Relaxed structures: P-3m1 PtSe2(0001) on I4/mmm Ca4As2O(001)

5 cells of PtSe2(0001) on 3 of Ca4As2O(001), with [1-100] along [1-10]; the film is strained by +3.0% and −0.8% in the plane and −1.4% along its normal. The learned potential PET-MAD placed the film on the substrate, for up to three pairs of terminations. DFT then relaxed up to 6 Å on each side of the interface, with the rest of the substrate held and the rest of the film rigid, and the same atoms of each slab alone.

The interface (18 As, 36 Ca, 9 O, 15 Pt and 30 Se atoms), relaxed in r2SCAN+rVV10:
108
Lattice="4.5304 4.5304 0 -9.0607 4.5304 0 0 0 50.4" pbc="T T F"
Ca 0.001 0.004 7.204
Ca -4.529 4.535 7.204
Ca 0.001 4.534 7.204
As -2.268 2.263 7.61
As 2.263 2.263 7.61
As -2.268 6.793 7.61
Ca -0.003 2.265 9.725
Ca -6.798 4.53 9.722
O -4.531 4.529 9.675
Ca -2.268 4.53 9.722
O -0.001 4.529 9.675
Ca 2.263 4.53 9.722
O 4.53 4.529 9.675
Ca -4.533 6.795 9.725
Ca -0.003 6.795 9.725
As -2.265 2.265 11.823
As 2.265 2.265 11.823
As -2.265 6.795 11.823
Ca 0 0 12.352
Ca -4.53 4.53 12.352
Ca 0 4.53 12.352
Ca -2.265 2.265 14.767
Ca 2.265 2.265 14.767
Ca -2.265 6.795 14.767
As 0 0 15.297
As -4.53 4.53 15.297
As 0 4.53 15.297
Ca -4.53 2.265 17.399
O -2.265 2.265 17.399
Ca 0 2.265 17.399
O 2.265 2.265 17.399
Ca -6.795 4.53 17.399
Ca -2.265 4.53 17.399
Ca 2.265 4.53 17.399
Ca -4.53 6.795 17.399
O -2.265 6.795 17.399
As 0 0 19.502
As -4.53 4.53 19.502
As 0 4.53 19.502
Ca -2.265 2.265 20.031
Ca 2.265 2.265 20.031
Ca -2.265 6.795 20.031
Ca 0 0 22.447
Ca -4.53 4.53 22.447
Ca 0 4.53 22.447
As -2.265 2.265 22.976
As 2.265 2.265 22.976
As -2.265 6.795 22.976
Ca -2.26 4.531 25.047
O 0 4.53 25.044
O 0 0.001 25.05
Ca -4.529 2.264 25.097
Ca 0.004 2.262 25.07
Ca -6.795 4.532 25.097
O -4.526 4.534 25.084
Ca 2.262 4.534 25.074
Ca -4.529 6.801 25.053
As -2.244 2.273 27.141
As 2.27 2.286 27.139
As -2.267 6.79 27.126
Ca -0.056 4.468 27.723
Ca 4.475 4.488 27.717
Ca -4.469 4.58 27.681
Se 0.622 1.58 30.175
Se -5.731 3.424 30.197
Se -2.158 4.352 30.163
Se 1.498 5.237 30.175
Se -4.797 6.996 30.169
Pt -3.639 2.789 31.492
Pt -0.019 3.699 31.47
Pt 3.613 4.598 31.474
Pt -6.359 5.51 31.498
Pt -2.73 6.418 31.509
Se -1.534 2.15 32.761
Se 2.059 3.087 32.762
Se -7.899 4.003 32.764
Se -4.255 4.889 32.759
Se -0.613 5.776 32.762
Se 0.519 1.51 35.341
Se -5.823 3.322 35.341
Se -2.199 4.228 35.341
Se 1.425 5.134 35.341
Se -4.917 6.946 35.341
Pt -3.723 2.706 36.623
Pt -0.099 3.612 36.623
Pt 3.525 4.518 36.623
Pt -6.442 5.424 36.623
Pt -2.817 6.33 36.623
Se -1.621 2.088 37.903
Se 2.003 2.994 37.903
Se -4.34 4.806 37.903
Se -0.715 5.712 37.903
Se -3.433 8.43 37.903
Se 0.45 1.427 40.579
Se -5.893 3.239 40.579
Se -2.268 4.145 40.579
Se 1.356 5.051 40.579
Se -4.987 6.864 40.579
Pt -3.794 2.619 41.845
Pt -0.17 3.525 41.845
Pt 3.454 4.431 41.845
Pt -6.513 5.338 41.845
Pt -2.888 6.244 41.845
Se -1.696 1.999 43.129
Se 1.928 2.905 43.129
Se -4.414 4.717 43.129
Se -0.79 5.623 43.129
Se -3.508 8.341 43.129

The strained slab of P-3m1 PtSe2(0001) alone (15 Pt and 30 Se atoms), relaxed in r2SCAN+rVV10:
45
Lattice="4.5304 4.5304 0 -9.0607 4.5304 0 0 0 26.88" pbc="T T F"
Se 0.613 1.599 6.935
Se -5.729 3.411 6.935
Se -2.106 4.317 6.935
Se 1.52 5.223 6.935
Se -4.823 7.035 6.935
Pt -3.631 2.79 8.221
Pt -0.005 3.697 8.22
Pt 3.619 4.602 8.22
Pt -6.349 5.509 8.22
Pt -2.724 6.415 8.22
Se -1.533 2.17 9.487
Se 2.091 3.075 9.487
Se -7.876 3.981 9.486
Se -4.252 4.888 9.486
Se -0.627 5.793 9.487
Se 0.526 1.52 12.157
Se -5.817 3.332 12.157
Se -2.192 4.239 12.157
Se 1.432 5.144 12.157
Se -4.911 6.957 12.157
Pt -3.717 2.716 13.439
Pt -0.093 3.622 13.439
Pt 3.532 4.528 13.439
Pt -6.435 5.434 13.439
Pt -2.811 6.34 13.439
Se -1.615 2.098 14.719
Se 2.009 3.004 14.719
Se -4.333 4.817 14.719
Se -0.709 5.723 14.719
Se -3.427 8.441 14.719
Se 0.456 1.438 17.395
Se -5.886 3.25 17.395
Se -2.262 4.156 17.395
Se 1.362 5.062 17.395
Se -4.98 6.874 17.395
Pt -3.788 2.63 18.661
Pt -0.164 3.536 18.661
Pt 3.461 4.442 18.661
Pt -6.506 5.348 18.661
Pt -2.882 6.254 18.661
Se -1.69 2.009 19.945
Se 1.935 2.915 19.945
Se -4.408 4.727 19.945
Se -0.784 5.633 19.945
Se -3.502 8.352 19.945
